Relaxed structures from a DFT study of these cases:
- bulk wurtzite AlN; stress-free
- bulk fluorite-type NiSi2; stress-free
- a shorted capacitor of wurtzite AlN (0001) between Si-ended NiSi2(111) electrodes; 8 cation planes thick, fluorite-type NiSi2 strained to fit the film, abrupt single-domain model

They can include metastable forms, forms that only their symmetry keeps from distorting, and reference structures, such as a clean host or a free molecule. Many lattices were held, and may come from another functional. Learned potentials proposed many of the starting structures, and made any amorphous part.

A periodic stack of film and electrode (32 Al, 32 N, 9 Ni and 18 Si atoms), relaxed in r2SCAN+rVV10 with its third lattice vector free:
91
Lattice="6.2013 0 0 -3.1007 5.3705 0 -2.7677 -1.573 30.6261" pbc="T T T"
Al 6.126 0.123 0.01
Al 4.436 2.739 0.014
Al 1.351 2.892 0.004
N 2.936 0.129 1.836
N -0.134 0.152 1.895
N -1.713 2.781 1.897
N 1.357 2.832 1.891
Al 1.4 1.044 2.491
Al 4.495 1.007 2.49
Al -0.184 3.713 2.49
Al 2.937 3.713 2.456
N 1.396 1.032 4.375
N 4.486 1.018 4.375
N -0.171 3.719 4.374
N 2.937 3.714 4.357
Al -0.158 0.13 4.969
Al 2.937 0.133 4.985
Al -1.72 2.815 4.969
Al 1.388 2.825 4.97
N -0.16 0.131 6.858
N 2.938 0.131 6.868
N -1.714 2.815 6.858
N 1.388 2.819 6.859
Al 1.387 1.028 7.464
Al 4.49 1.025 7.464
Al -0.164 3.71 7.463
Al 2.939 3.712 7.463
N -1.71 1.02 9.352
N 1.389 1.022 9.352
N -3.26 3.707 9.351
N -0.161 3.706 9.351
Al -0.16 0.126 9.958
Al 2.939 0.126 9.953
Al -1.71 2.81 9.955
Al 1.39 2.812 9.955
N -0.159 0.12 11.846
N 2.938 0.121 11.84
N -1.708 2.803 11.841
N 1.393 2.809 11.841
Al -1.714 1.012 12.445
Al 1.392 1.02 12.445
Al -3.256 3.697 12.445
Al -0.159 3.701 12.444
N -1.72 1.003 14.332
N 1.386 1.025 14.332
N -3.248 3.691 14.332
N -0.16 3.698 14.331
Al -0.161 0.115 14.912
Al 2.924 0.113 14.944
Al -1.697 2.791 14.942
Al 1.392 2.818 14.945
N -0.163 0.109 16.792
N 2.893 0.113 16.834
N -1.679 2.763 16.833
N 1.406 2.841 16.835
Al -1.722 0.967 17.41
Al 1.351 1.04 17.414
Al -3.217 3.7 17.41
Al -0.159 3.7 17.543
Si -2.037 0.19 19.799
Si 0.878 1.636 19.812
Si -2.469 3.741 19.817
Ni -0.154 3.685 20.017
Ni -3.306 1.875 20.945
Si -1.134 2.08 21.23
Si 2.009 -0.129 21.282
Ni -0.222 0.031 21.268
Si 1.558 3.576 21.479
Si -3.614 1.581 23.213
Si -0.886 3.004 23.336
Ni 1.299 -0.336 23.432
Si -0.947 -0.195 23.38
Ni 1.242 3.237 24.06
Ni -1.839 1.439 24.731
Si 3.088 -0.374 24.768
Si 0.422 1.3 24.754
Si -2.832 3.5 24.879
Si -5.07 3.595 26.57
Ni -2.916 0.293 26.947
Si 1.055 0.584 26.853
Si -1.589 2.118 26.851
Ni -2.915 3.906 27.13
Si 2.125 -1.164 28.235
Si -1.056 0.024 28.211
Si -3.648 2.109 28.226
Ni 0.198 2.197 28.237
N 1.786 -0.642 29.978
N -1.331 -0.444 29.969
N -3.047 2.112 29.975
N 0.171 2.139 30.223
Al 0.17 -1.45 30.558
